Relaxed structures from a DFT study of S on Se's site in free-standing monolayer MoSSe (Janus 2H)

They can include metastable forms and reference structures, such as a clean host or a free molecule. Learned potentials proposed many of the starting structures, and made any amorphous part.

A slab (Mo36S37Se35), relaxed in rev-vdW-DF2:
108
Lattice="19.416 0 0 -9.708 16.8147 0 0 0 19" pbc="T T F"
Se 9.707 1.868 7.845
Se 12.952 1.868 7.847
Se 8.087 4.669 7.846
Se 11.328 4.669 7.843
Se 14.569 4.667 7.848
Se -3.232 7.467 7.848
Se 6.47 7.471 7.845
Se 9.708 7.472 7.843
Se 12.946 7.472 7.843
Se -4.855 10.277 7.845
Se -1.618 10.274 7.846
Se 1.618 10.273 7.846
Se 4.855 10.275 7.845
Se 8.091 10.277 7.844
Se 11.326 10.278 7.845
Se -3.24 13.081 7.848
Se -0.001 13.079 7.845
Se 3.239 13.079 7.844
Se 6.478 13.084 7.848
Se -1.622 15.883 7.848
Se 1.62 15.882 7.845
Se 3.211 1.87 7.869
Se 6.462 1.869 7.852
Se 16.207 1.87 7.863
Se -1.606 4.65 7.864
Se 1.606 4.649 7.868
Se 4.846 4.667 7.854
Se 0 7.464 7.854
Se 3.232 7.466 7.85
Se -6.477 13.086 7.851
Se 9.71 13.087 7.851
Se -8.101 15.903 7.869
Se -4.864 15.887 7.857
Se 4.864 15.885 7.851
Se 8.107 15.902 7.865
S 0 1.869 8.05
Mo 11.326 8.407 9.55
Mo 0.001 0.024 9.589
Mo 3.234 0.003 9.575
Mo 6.47 0.001 9.559
Mo 9.708 0 9.552
Mo 12.946 -0.001 9.553
Mo 16.184 0.001 9.567
Mo -1.599 2.793 9.587
Mo 1.598 2.793 9.59
Mo 4.847 2.803 9.564
Mo 8.088 2.802 9.553
Mo 11.328 2.801 9.55
Mo 14.569 2.801 9.557
Mo -3.233 5.601 9.558
Mo -0.001 5.604 9.571
Mo 3.231 5.601 9.563
Mo 6.47 5.604 9.555
Mo 9.708 5.604 9.55
Mo 12.946 5.603 9.551
Mo -4.853 8.406 9.551
Mo -1.618 8.407 9.555
Mo 1.617 8.407 9.556
Mo 4.854 8.406 9.553
Mo 8.09 8.407 9.55
Mo -6.473 11.211 9.553
Mo -3.237 11.21 9.552
Mo 0 11.21 9.552
Mo 3.237 11.21 9.551
Mo 6.473 11.211 9.551
Mo 9.708 11.212 9.553
Mo -8.093 14.019 9.562
Mo -4.856 14.014 9.558
Mo -1.619 14.013 9.553
Mo 1.619 14.012 9.55
Mo 4.856 14.013 9.553
Mo 8.093 14.018 9.559
S 3.239 1.869 11.11
S 6.473 1.869 11.092
S 9.709 1.868 11.084
S 12.944 1.868 11.085
S 16.176 1.867 11.103
S -1.621 4.676 11.106
S 1.617 4.676 11.108
S 4.855 4.673 11.094
S 8.091 4.671 11.086
S 11.327 4.67 11.084
S 14.562 4.671 11.088
S -3.237 7.474 11.088
S -0.001 7.48 11.094
S 3.236 7.475 11.089
S 6.473 7.474 11.086
S 9.709 7.472 11.083
S 12.944 7.472 11.084
S -4.855 10.275 11.085
S -1.619 10.278 11.086
S 1.619 10.278 11.086
S 4.855 10.276 11.085
S 8.09 10.275 11.085
S 11.326 10.274 11.085
S -6.473 13.077 11.09
S -3.235 13.077 11.088
S 0.001 13.079 11.085
S 3.236 13.078 11.084
S 6.473 13.077 11.087
S 9.707 13.077 11.092
S -8.088 15.878 11.108
S -4.849 15.878 11.098
S -1.616 15.881 11.088
S 1.618 15.88 11.085
S 4.851 15.878 11.091
S 8.088 15.878 11.105
S -0.001 1.869 11.157

A slab (Mo81S82Se80), relaxed in r2SCAN+rVV10:
243
Lattice="29.1328 0 0 -14.5664 25.2298 0 0 0 19" pbc="T T F"
Se 3.215 1.871 7.88
Se 6.466 1.87 7.868
Se 9.711 1.869 7.863
Se 12.948 1.869 7.863
Se 16.185 1.869 7.863
Se 19.421 1.869 7.863
Se 22.665 1.869 7.862
Se 25.92 1.87 7.874
Se -1.608 4.653 7.875
Se 1.608 4.653 7.878
Se 4.85 4.67 7.869
Se 8.091 4.672 7.865
Se 11.329 4.672 7.863
Se 14.566 4.672 7.863
Se 17.803 4.672 7.863
Se 21.041 4.672 7.863
Se 24.282 4.67 7.863
Se -3.235 7.471 7.863
Se 0 7.469 7.866
Se 3.235 7.47 7.866
Se 6.474 7.474 7.865
Se 9.711 7.476 7.863
Se 12.948 7.476 7.863
Se 16.185 7.476 7.863
Se 19.422 7.475 7.864
Se 22.659 7.475 7.863
Se -4.856 10.279 7.863
Se -1.619 10.278 7.862
Se 1.619 10.278 7.862
Se 4.856 10.278 7.863
Se 8.092 10.279 7.863
Se 11.329 10.279 7.863
Se 14.566 10.279 7.863
Se 17.803 10.279 7.863
Se 21.04 10.279 7.863
Se -6.474 13.082 7.863
Se -3.237 13.082 7.863
Se 0 13.082 7.863
Se 3.237 13.082 7.863
Se 6.474 13.082 7.863
Se 9.711 13.082 7.863
Se 12.948 13.082 7.863
Se 16.185 13.082 7.863
Se 19.422 13.082 7.863
Se -8.092 15.885 7.863
Se -4.856 15.885 7.863
Se -1.619 15.885 7.863
Se 1.619 15.885 7.863
Se 4.856 15.885 7.863
Se 8.092 15.885 7.863
Se 11.329 15.885 7.863
Se 14.566 15.885 7.863
Se 17.803 15.885 7.863
Se -9.711 18.689 7.863
Se -6.474 18.689 7.863
Se -3.237 18.689 7.863
Se 0 18.689 7.863
Se 3.237 18.689 7.863
Se 6.474 18.689 7.863
Se 9.711 18.689 7.863
Se 12.949 18.689 7.864
Se 16.184 18.69 7.864
Se -11.334 21.498 7.867
Se -8.095 21.494 7.864
Se -4.855 21.492 7.863
Se -1.618 21.492 7.863
Se 1.619 21.492 7.863
Se 4.856 21.492 7.863
Se 8.094 21.492 7.861
Se 11.335 21.496 7.863
Se 14.568 21.498 7.866
Se -12.958 24.316 7.88
Se -9.718 24.3 7.87
Se -6.476 24.297 7.864
Se -3.237 24.295 7.863
Se 0 24.295 7.863
Se 3.237 24.295 7.863
Se 6.474 24.296 7.862
Se 9.719 24.298 7.864
Se 12.964 24.314 7.875
S 0 1.87 8.052
Mo 0.001 0.025 9.581
Mo 3.236 0.003 9.569
Mo 6.472 0.001 9.557
Mo 9.711 0 9.554
Mo 12.948 0 9.554
Mo 16.185 0 9.554
Mo 19.422 0 9.553
Mo 22.661 -0.001 9.551
Mo 25.9 0.001 9.561
Mo -1.599 2.793 9.579
Mo 1.598 2.793 9.582
Mo 4.849 2.804 9.561
Mo 8.091 2.803 9.555
Mo 11.329 2.803 9.554
Mo 14.566 2.803 9.554
Mo 17.803 2.803 9.554
Mo 21.042 2.802 9.553
Mo 24.284 2.802 9.554
Mo -3.234 5.603 9.555
Mo -0.001 5.606 9.565
Mo 3.233 5.603 9.56
Mo 6.472 5.606 9.557
Mo 9.711 5.607 9.554
Mo 12.948 5.607 9.554
Mo 16.185 5.607 9.554
Mo 19.422 5.606 9.554
Mo 22.661 5.605 9.553
Mo -4.855 8.409 9.553
Mo -1.619 8.41 9.553
Mo 1.618 8.409 9.554
Mo 4.855 8.409 9.554
Mo 8.093 8.41 9.554
Mo 11.329 8.41 9.554
Mo 14.566 8.41 9.554
Mo 17.803 8.41 9.554
Mo 21.04 8.41 9.554
Mo -6.474 11.213 9.554
Mo -3.237 11.213 9.553
Mo 0 11.213 9.553
Mo 3.237 11.213 9.553
Mo 6.474 11.213 9.554
Mo 9.711 11.213 9.554
Mo 12.948 11.213 9.554
Mo 16.185 11.213 9.554
Mo 19.422 11.213 9.554
Mo -8.092 14.016 9.554
Mo -4.856 14.016 9.554
Mo -1.618 14.016 9.554
Mo 1.619 14.016 9.554
Mo 4.855 14.016 9.554
Mo 8.092 14.016 9.554
Mo 11.329 14.016 9.554
Mo 14.566 14.016 9.554
Mo 17.803 14.016 9.554
Mo -9.711 16.82 9.554
Mo -6.474 16.82 9.554
Mo -3.237 16.82 9.554
Mo 0 16.82 9.554
Mo 3.237 16.82 9.554
Mo 6.474 16.82 9.554
Mo 9.711 16.82 9.554
Mo 12.948 16.82 9.554
Mo 16.185 16.82 9.554
Mo -11.33 19.624 9.554
Mo -8.092 19.623 9.554
Mo -4.855 19.623 9.554
Mo -1.619 19.623 9.554
Mo 1.618 19.623 9.554
Mo 4.856 19.623 9.554
Mo 8.092 19.623 9.554
Mo 11.331 19.624 9.553
Mo 14.566 19.625 9.556
Mo -12.951 22.433 9.559
Mo -9.712 22.428 9.557
Mo -6.474 22.427 9.553
Mo -3.237 22.426 9.554
Mo 0 22.426 9.554
Mo 3.237 22.426 9.554
Mo 6.474 22.427 9.552
Mo 9.713 22.427 9.552
Mo 12.951 22.432 9.556
S -0.001 1.87 11.139
S 3.238 1.87 11.093
S 6.473 1.87 11.08
S 9.711 1.869 11.076
S 12.948 1.869 11.076
S 16.185 1.869 11.076
S 19.422 1.869 11.076
S 22.661 1.868 11.074
S 25.894 1.867 11.086
S -1.62 4.676 11.088
S 1.616 4.676 11.09
S 4.854 4.673 11.082
S 8.092 4.672 11.078
S 11.329 4.672 11.076
S 14.566 4.672 11.076
S 17.803 4.672 11.076
S 21.042 4.671 11.076
S 24.279 4.671 11.077
S -3.237 7.474 11.076
S -0.001 7.481 11.08
S 3.236 7.476 11.078
S 6.473 7.476 11.078
S 9.711 7.476 11.076
S 12.948 7.476 11.076
S 16.185 7.476 11.076
S 19.422 7.475 11.077
S 22.66 7.475 11.076
S -4.856 10.278 11.076
S -1.619 10.279 11.076
S 1.619 10.28 11.076
S 4.856 10.279 11.076
S 8.092 10.279 11.076
S 11.329 10.279 11.076
S 14.566 10.279 11.076
S 17.803 10.279 11.076
S 21.04 10.279 11.076
S -6.474 13.082 11.076
S -3.237 13.082 11.076
S 0 13.082 11.076
S 3.237 13.082 11.076
S 6.474 13.082 11.076
S 9.711 13.082 11.076
S 12.948 13.082 11.076
S 16.185 13.082 11.076
S 19.422 13.082 11.076
S -8.092 15.885 11.076
S -4.856 15.885 11.076
S -1.619 15.885 11.076
S 1.619 15.885 11.076
S 4.856 15.885 11.076
S 8.092 15.885 11.076
S 11.329 15.885 11.076
S 14.566 15.885 11.076
S 17.803 15.885 11.076
S -9.711 18.689 11.076
S -6.474 18.689 11.076
S -3.237 18.689 11.076
S 0 18.689 11.076
S 3.237 18.689 11.076
S 6.474 18.689 11.076
S 9.711 18.689 11.076
S 12.948 18.689 11.077
S 16.185 18.689 11.077
S -11.331 21.493 11.079
S -8.092 21.492 11.077
S -4.855 21.492 11.076
S -1.618 21.492 11.076
S 1.619 21.492 11.076
S 4.856 21.492 11.076
S 8.093 21.493 11.075
S 11.331 21.493 11.076
S 14.566 21.493 11.08
S -12.947 24.295 11.091
S -9.708 24.294 11.084
S -6.473 24.295 11.077
S -3.237 24.295 11.076
S 0 24.295 11.076
S 3.237 24.295 11.076
S 6.475 24.295 11.075
S 9.71 24.293 11.077
S 12.947 24.295 11.087
